Relaxed structures: P21/c Sr2B2O5(101) on P3221 SiO2(10-10)

1 cell of Sr2B2O5(101) on 3 of SiO2(10-10), with [010] along [0001]; the film is strained by +0.9% and +0.8% in the plane and −1.0% along its normal. The learned potential PET-MAD placed the film on the substrate, for up to three pairs of terminations. DFT then relaxed up to 6 Å on each side of the interface, with the rest of the substrate held and the rest of the film rigid, and the same atoms of each slab alone.

The interface (24 B, 150 O, 45 Si and 24 Sr atoms), relaxed in r2SCAN+rVV10:
243
Lattice="0 5.3827 0 -14.622 0 0 0 0 51.84" pbc="T T F"
O -13.638 3.945 6.508
O -8.764 3.945 6.508
O -3.89 3.945 6.508
O -11.87 0.761 6.746
O -6.996 0.761 6.746
O -2.122 0.761 6.746
Si -13.154 5.165 7.297
Si -8.28 5.165 7.297
Si -3.406 5.165 7.297
Si -10.784 1.584 7.515
Si -5.91 1.584 7.515
Si -1.036 1.584 7.515
O -14.216 1.032 7.603
O -9.342 1.032 7.603
O -4.468 1.032 7.603
O -11.064 2.802 8.459
O -6.19 2.802 8.459
O -1.316 2.802 8.459
O -12.652 4.863 8.861
O -7.778 4.863 8.861
O -2.904 4.863 8.861
Si -11.986 3.586 9.556
Si -7.112 3.586 9.556
Si -2.238 3.586 9.556
O -12.996 2.469 10.131
O -8.122 2.469 10.131
O -3.248 2.469 10.131
O -11.05 4.16 10.743
O -6.176 4.16 10.743
O -1.302 4.16 10.743
O -10.09 1.18 11.266
O -5.216 1.18 11.266
O -0.342 1.18 11.266
Si -13.493 1.802 11.511
Si -8.619 1.802 11.511
Si -3.745 1.802 11.511
Si -11.053 0 11.812
Si -6.179 0 11.812
Si -1.305 0 11.812
O -12.53 0.604 12.038
O -7.656 0.604 12.038
O -2.782 0.604 12.038
O -13.515 2.984 12.606
O -8.641 2.984 12.606
O -3.767 2.984 12.606
O -10.51 4.779 13.204
O -5.636 4.779 13.204
O -0.762 4.779 13.204
Si -14.449 3.588 13.772
Si -9.575 3.588 13.772
Si -4.701 3.588 13.772
O -10.51 2.398 14.341
O -5.636 2.398 14.341
O -0.762 2.398 14.341
O -13.515 4.193 14.938
O -8.641 4.193 14.938
O -3.767 4.193 14.938
O -12.53 1.19 15.507
O -7.656 1.19 15.507
O -2.782 1.19 15.507
Si -11.053 1.794 15.733
Si -6.179 1.794 15.733
Si -1.305 1.794 15.733
Si -13.49 0 16.033
Si -8.616 0 16.033
Si -3.742 0 16.033
O -10.093 0.604 16.259
O -5.219 0.604 16.259
O -0.345 0.604 16.259
O -11.078 2.984 16.827
O -6.204 2.984 16.827
O -1.33 2.984 16.827
O -12.947 4.779 17.425
O -8.073 4.779 17.425
O -3.199 4.779 17.425
Si -12.012 3.588 17.993
Si -7.138 3.588 17.993
Si -2.264 3.588 17.993
O -12.947 2.398 18.561
O -8.073 2.398 18.561
O -3.199 2.398 18.561
O -11.078 4.193 19.159
O -6.204 4.193 19.159
O -1.33 4.193 19.159
O -10.093 1.19 19.728
O -5.219 1.19 19.728
O -0.345 1.19 19.728
Si -13.49 1.794 19.954
Si -8.616 1.794 19.954
Si -3.742 1.794 19.954
Si -11.053 0 20.254
Si -6.179 0 20.254
Si -1.305 0 20.254
O -12.53 0.604 20.48
O -7.656 0.604 20.48
O -2.782 0.604 20.48
O -13.515 2.984 21.048
O -8.641 2.984 21.048
O -3.767 2.984 21.048
O -10.433 4.838 21.646
O -5.647 4.776 21.649
O -0.773 4.759 21.643
Si -14.502 3.537 22.213
Si -9.649 3.535 22.182
Si -4.732 3.561 22.192
O -5.673 2.286 22.547
O -10.767 2.44 22.575
O -0.848 2.414 22.861
O -13.589 4.127 23.402
O -8.792 3.833 23.524
O -3.906 4.091 23.465
O -7.755 1.112 23.73
O -12.749 1.221 23.668
O -2.846 1.064 23.818
Si -6.258 1.738 23.928
Si -11.318 1.879 23.984
Si -1.448 1.753 24.217
Si -13.559 0.019 24.369
O -10.304 0.701 24.481
Si -3.842 5.363 24.497
O -5.352 0.589 24.586
O -0.394 0.619 24.765
O -6.557 3.099 24.836
Si -8.791 0.875 24.978
Si -8.125 3.563 24.96
O -11.375 3.01 25.116
O -1.635 2.779 25.459
O -8.709 2.287 25.822
O -12.876 5 25.77
O -8.229 4.957 25.776
O -3.218 4.829 25.884
O -4.229 2.371 26.269
Si -2.961 3.268 26.344
Si -11.927 3.792 26.449
O -10.67 4.55 27.145
O -12.809 2.939 27.434
Sr -6.361 2.731 27.509
Sr -14.062 0.91 27.566
O -2.432 3.215 27.948
B -10.818 5.337 28.312
B -8.275 0.019 28.747
B -1.145 3.395 28.663
O -7.957 4.099 28.747
O -12.037 0.168 28.831
O -9.64 0.476 28.837
O -7.35 1.026 28.831
B -3.729 2.664 28.826
O -0.66 4.631 28.77
O -4.647 3.606 28.907
O -0.582 2.302 29.193
O -3.622 1.439 29.256
Sr -13.117 3.596 30.033
Sr -5.495 0.036 30.278
Sr -8.703 2.507 30.51
Sr -1.769 0.612 30.564
O -6.704 3.829 31.719
O -3.541 4.605 31.731
O -14.382 5.188 31.744
O -9.978 4.152 31.808
B -13.259 0.572 31.903
O -6.81 1.468 31.909
B -6.111 2.637 31.921
B -3.515 3.261 31.928
O -12.082 5.14 31.905
B -10.669 5.323 31.905
O -13.218 1.929 32.004
O -10.072 1.129 32.142
O -4.703 2.475 32.051
O -2.384 2.511 32.087
Sr -8.052 5.227 33.222
Sr -0.415 3.254 33.366
Sr -11.291 2.763 33.543
Sr -3.657 0.794 33.689
O -13.11 4.101 34.807
O -1.64 4.883 34.754
O -9.341 3.534 34.899
B -13.043 0.066 34.967
B -1.027 0.684 34.985
B -8.226 2.772 35.048
B -5.613 3.382 35.032
O -7.021 3.561 34.955
O -4.894 4.538 34.977
O -11.918 0.824 35.108
O -14.239 0.863 35.052
O -1.719 1.85 35.052
O -8.199 1.425 35.215
O -5.031 2.189 35.268
Sr -2.98 3.492 36.336
Sr -9.987 0.08 36.489
Sr -6.247 0.558 36.642
Sr -13.254 2.526 36.792
O -11.202 3.832 37.862
O -8.036 4.594 37.913
O -4.314 5.196 38.02
B -10.62 2.639 38.097
B -8.008 3.249 38.084
O -14.513 4.166 38.08
O -1.992 5.154 38.073
B -0.583 5.333 38.143
B -3.188 0.57 38.161
O -11.338 1.482 38.151
O -9.212 2.459 38.177
O -6.892 2.488 38.237
O -3.12 1.915 38.321
O -14.59 1.133 38.373
Sr -12.578 5.227 39.441
Sr -4.94 3.254 39.585
Sr -1.194 2.763 39.761
Sr -8.182 0.794 39.908
O -6.155 4.903 40.914
O -2.993 4.123 40.992
O -13.838 3.627 41.093
B -2.925 0.086 41.168
B -5.543 0.693 41.15
O -4.133 0.879 41.181
B -12.755 2.818 41.242
O -11.509 3.563 41.164
O -6.219 1.871 41.271
B -10.1 3.32 41.286
O -9.343 4.453 41.294
O -1.818 0.836 41.385
O -12.774 1.468 41.384
O -9.581 2.095 41.499
Sr -7.372 3.48 42.679
Sr -14.51 0.099 42.841
Sr -10.931 0.446 42.763
Sr -3.488 2.611 42.925
O -4.817 4.411 43.903
O -6.879 0.161 44.02
O -14.093 2.381 44.112
O -1.383 3.897 44.131
O -12.555 4.288 44.059
B -5.477 0.202 44.175
B -12.788 2.962 44.184
B -0.832 2.658 44.258
B -8.11 0.755 44.4
O -1.634 1.565 44.408
O -11.788 2.057 44.389
O -9.15 5.248 44.452
O -4.795 1.294 44.59
O -8.25 2.085 44.582
Sr -10.11 3.321 45.331
Sr -2.964 5.275 45.261

The strained slab of P21/c Sr2B2O5(101) alone (24 B, 60 O and 24 Sr atoms), relaxed in r2SCAN+rVV10:
108
Lattice="0 5.3827 0 -14.622 0 0 0 0 30.72" pbc="T T F"
Sr -6.12 2.719 6.642
Sr -13.292 0.776 6.671
O -7.992 3.961 7.342
O -11.458 4.753 7.3
O -7.096 0.801 7.498
O -4.442 4.023 7.524
O -14.601 4.473 7.503
B -8.136 5.289 7.531
B -10.773 0.456 7.732
B -3.456 3.104 7.734
B -0.782 3.382 7.668
O -0.239 2.143 7.809
O -2.143 3.666 7.79
O -9.372 0.508 7.87
O -3.714 1.781 7.852
O -11.439 1.623 8.027
Sr -12.744 3.442 8.999
Sr -1.741 0.564 9.077
Sr -5.317 0.215 9.172
Sr -8.869 2.551 9.246
O -6.674 3.939 10.408
O -3.475 4.577 10.534
O -14.434 5.218 10.526
O -6.9 1.581 10.649
B -6.149 2.719 10.639
O -10.039 4.168 10.625
B -13.324 0.584 10.745
B -3.491 3.224 10.675
O -12.12 5.17 10.738
O -2.406 2.414 10.814
O -4.737 2.48 10.755
B -10.709 5.35 10.761
O -13.252 1.931 10.918
O -10.089 1.137 11.001
Sr -8.066 5.249 12.015
Sr -0.428 3.277 12.159
Sr -11.304 2.785 12.335
Sr -3.671 0.816 12.482
O -1.654 4.906 13.546
O -13.124 4.124 13.599
O -9.355 3.556 13.692
O -7.034 3.583 13.747
B -13.057 0.088 13.76
B -1.04 0.706 13.777
O -14.253 0.885 13.845
O -1.733 1.873 13.845
B -8.24 2.794 13.841
B -5.627 3.404 13.825
O -4.908 4.56 13.77
O -11.932 0.846 13.901
O -8.213 1.448 14.008
O -5.045 2.211 14.061
Sr -2.994 3.515 15.128
Sr -10.001 0.102 15.281
Sr -6.26 0.581 15.434
Sr -13.267 2.548 15.585
O -11.216 3.854 16.655
O -8.05 4.616 16.706
O -4.328 5.219 16.813
O -11.352 1.504 16.943
B -10.634 2.662 16.89
B -8.021 3.271 16.877
O -14.527 4.188 16.873
O -2.006 5.177 16.866
B -0.597 5.356 16.935
B -3.201 0.592 16.953
O -9.226 2.481 16.97
O -6.905 2.51 17.03
O -3.134 1.938 17.114
O -14.604 1.155 17.166
Sr -12.591 5.249 18.233
Sr -4.954 3.277 18.377
Sr -1.208 2.785 18.554
Sr -8.196 0.816 18.7
O -6.169 4.925 19.707
O -3.006 4.145 19.785
B -5.556 0.715 19.943
O -13.852 3.65 19.886
B -2.939 0.109 19.96
O -4.146 0.902 19.974
B -12.768 2.84 20.034
O -11.522 3.586 19.957
O -6.233 1.893 20.064
B -10.113 3.342 20.078
O -9.357 4.476 20.087
O -1.831 0.858 20.178
O -12.788 1.49 20.177
O -9.594 2.117 20.291
Sr -7.385 3.502 21.472
Sr -14.523 0.122 21.633
Sr -10.945 0.468 21.556
Sr -3.501 2.633 21.717
O -4.83 4.434 22.695
O -6.893 0.183 22.813
O -14.107 2.403 22.905
O -1.396 3.919 22.924
O -12.569 4.311 22.851
B -5.491 0.224 22.968
B -12.802 2.984 22.976
B -0.846 2.68 23.051
B -8.123 0.778 23.192
O -1.648 1.587 23.2
O -11.802 2.08 23.181
O -9.163 5.27 23.244
O -4.809 1.316 23.382
O -8.264 2.107 23.374
Sr -10.123 3.344 24.124
Sr -2.978 5.297 24.053

The interface (24 B, 150 O, 45 Si and 24 Sr atoms), relaxed in r2SCAN+rVV10:
243
Lattice="0 5.3827 0 -14.622 0 0 0 0 53.76" pbc="T T F"
O -10.149 4.505 6.539
O -5.275 4.505 6.539
O -0.401 4.505 6.539
Si -9.779 3.753 7.79
Si -4.905 3.753 7.79
Si -0.031 3.753 7.79
O -10.487 2.419 8.332
O -5.613 2.419 8.332
O -0.739 2.419 8.332
O -13.547 4.196 8.886
O -8.673 4.196 8.886
O -3.799 4.196 8.886
O -12.494 1.178 9.476
O -7.62 1.178 9.476
O -2.746 1.178 9.476
Si -11.027 1.794 9.722
Si -6.153 1.794 9.722
Si -1.279 1.794 9.722
Si -13.462 5.38 9.998
Si -8.588 5.38 9.998
Si -3.714 5.38 9.998
O -10.067 0.599 10.228
O -5.193 0.599 10.228
O -0.319 0.599 10.228
O -11.06 2.972 10.824
O -6.186 2.972 10.824
O -1.312 2.972 10.824
O -12.926 4.76 11.381
O -8.052 4.76 11.381
O -3.178 4.76 11.381
Si -12.003 3.579 11.984
Si -7.129 3.579 11.984
Si -2.255 3.579 11.984
O -12.946 2.396 12.549
O -8.072 2.396 12.549
O -3.198 2.396 12.549
O -11.078 4.193 13.149
O -6.204 4.193 13.149
O -1.33 4.193 13.149
O -10.093 1.19 13.717
O -5.219 1.19 13.717
O -0.345 1.19 13.717
Si -13.49 1.794 13.943
Si -8.616 1.794 13.943
Si -3.742 1.794 13.943
Si -11.053 0 14.243
Si -6.179 0 14.243
Si -1.305 0 14.243
O -12.53 0.604 14.469
O -7.656 0.604 14.469
O -2.782 0.604 14.469
O -13.515 2.984 15.038
O -8.641 2.984 15.038
O -3.767 2.984 15.038
O -10.51 4.779 15.636
O -5.636 4.779 15.636
O -0.762 4.779 15.636
Si -14.449 3.588 16.204
Si -9.575 3.588 16.204
Si -4.701 3.588 16.204
O -10.51 2.398 16.772
O -5.636 2.398 16.772
O -0.762 2.398 16.772
O -13.515 4.193 17.37
O -8.641 4.193 17.37
O -3.767 4.193 17.37
O -12.53 1.19 17.938
O -7.656 1.19 17.938
O -2.782 1.19 17.938
Si -11.053 1.794 18.164
Si -6.179 1.794 18.164
Si -1.305 1.794 18.164
Si -13.49 0 18.464
Si -8.616 0 18.464
Si -3.742 0 18.464
O -10.093 0.604 18.69
O -5.219 0.604 18.69
O -0.345 0.604 18.69
O -11.078 2.984 19.259
O -6.204 2.984 19.259
O -1.33 2.984 19.259
O -12.947 4.779 19.857
O -8.073 4.779 19.857
O -3.199 4.779 19.857
Si -12.012 3.588 20.425
Si -7.138 3.588 20.425
Si -2.264 3.588 20.425
O -12.947 2.398 20.993
O -8.073 2.398 20.993
O -3.199 2.398 20.993
O -11.078 4.193 21.591
O -6.204 4.193 21.591
O -1.33 4.193 21.591
O -10.093 1.19 22.159
O -5.219 1.19 22.159
O -0.345 1.19 22.159
Si -13.49 1.794 22.385
Si -8.616 1.794 22.385
Si -3.742 1.794 22.385
Si -1.323 0.019 22.658
Si -6.157 5.348 22.723
Si -11.053 5.378 22.689
O -12.52 0.614 22.921
O -2.798 0.604 22.908
O -7.634 0.625 22.962
O -3.753 3.06 23.335
O -8.643 2.999 23.456
O -13.518 2.988 23.57
O -0.712 4.914 24.039
O -5.729 4.576 24.099
O -10.52 4.753 24.091
Si -4.592 3.51 24.622
Si -9.582 3.56 24.63
Si -14.408 3.797 24.709
O -5.068 2.123 25.349
O -10.386 2.317 25.265
O -0.834 2.697 25.27
O -3.482 4.349 25.405
O -8.506 4.21 25.703
O -13.719 4.643 25.95
Si -8.198 0.114 26.543
O -6.754 0.634 26.648
O -2.029 0.827 26.671
Si -10.693 1.922 26.844
Si -1.229 2.231 26.759
Si -2.974 4.907 26.803
Si -5.314 1.493 26.884
O -11.96 0.912 26.953
Si -13.481 0.353 27.179
O -9.402 0.861 27.195
O -4.313 0.255 27.425
O -14.423 1.697 27.357
O -2.116 3.543 27.413
O -10.625 3.176 27.741
O -5.375 2.693 27.857
O -13.514 4.955 28.582
Sr -10.955 4.758 29.416
Sr -3.809 2.76 29.635
B -13.91 4.567 29.914
O -1.802 1.5 30.339
B -1.79 0.161 30.43
O -0.55 4.798 30.363
O -10.072 1.194 30.638
O -12.963 3.977 30.65
O -2.857 4.733 30.693
O -7.866 1.978 30.794
B -9.225 2.27 30.781
B -6.624 2.714 30.915
O -5.514 1.93 30.958
O -6.591 4.056 31.013
O -9.765 3.493 31.056
Sr -11.787 2.325 32.08
Sr -4.807 0.031 32.219
Sr -8.376 5.179 32.232
Sr -1.413 3.102 32.338
O -3.447 1.737 33.487
O -10.366 0.528 33.649
B -14.088 0.326 33.729
O -12.681 0.533 33.656
O -6.639 1.062 33.671
O -0.165 1.495 33.669
B -6.638 2.413 33.802
B -4.005 2.938 33.761
O -3.256 4.082 33.794
B -11.471 5.144 33.794
O -7.737 3.21 33.931
O -5.403 3.163 33.909
O -0.041 4.509 33.949
O -11.532 3.798 33.997
Sr -2.088 0.428 35.093
Sr -9.726 2.4 35.237
Sr -13.472 2.892 35.414
Sr -6.483 4.861 35.56
O -8.501 0.771 36.624
O -11.652 1.553 36.678
B -11.719 0.206 36.838
O -5.246 1.117 36.848
O -3.12 2.094 36.825
O -0.799 2.121 36.77
B -4.527 2.273 36.903
B -1.914 2.883 36.919
O -8.421 3.804 36.923
O -10.523 4.792 36.923
B -9.114 4.971 36.856
O -12.844 4.831 36.979
O -5.109 3.466 37.139
O -1.941 4.229 37.086
Sr -7.16 2.162 38.206
Sr -0.153 0.192 38.36
Sr -3.894 5.096 38.513
Sr -11.509 3.128 38.663
O -13.56 1.823 39.733
O -2.104 1.061 39.784
O -8.148 0.5 39.944
O -5.826 0.458 39.891
B -9.557 0.321 40.014
O -10.249 1.489 39.951
B -2.133 2.406 39.955
B -14.142 3.015 39.968
O -0.928 3.196 40.048
O -13.424 4.172 40.021
B -6.953 5.085 40.032
O -3.249 3.167 40.108
O -7.02 3.739 40.192
O -10.172 4.522 40.244
Sr -12.185 0.428 41.312
Sr -5.2 2.4 41.456
Sr -8.946 2.892 41.632
Sr -1.958 4.861 41.779
O -3.985 0.752 42.785
O -7.148 1.532 42.864
B -7.215 0.185 43.039
O -10.924 2.027 42.964
O -13.254 2.091 43.035
B -4.598 4.962 43.021
B -12.008 2.836 43.113
O -3.921 3.784 43.142
O -6.008 4.775 43.052
O -0.797 1.201 43.165
B -0.041 2.335 43.157
O -11.988 4.187 43.255
O -8.323 4.819 43.256
O -0.559 3.559 43.37
Sr -2.769 2.175 44.55
Sr -13.831 5.209 44.634
Sr -10.253 0.172 44.712
Sr -6.653 3.044 44.796
O -5.324 1.243 45.773
O -3.261 0.111 45.891
O -12.207 1.366 45.929
B -4.663 0.07 46.046
O -8.758 1.758 46.002
O -10.669 3.274 45.983
B -11.975 2.693 46.054
B -9.308 2.997 46.129
O -0.991 0.407 46.323
O -12.974 3.597 46.26
O -8.507 4.09 46.279
B -2.031 4.899 46.271
O -1.89 3.57 46.453
O -5.345 4.361 46.461
Sr -7.177 0.38 47.132
Sr -0.031 2.333 47.202
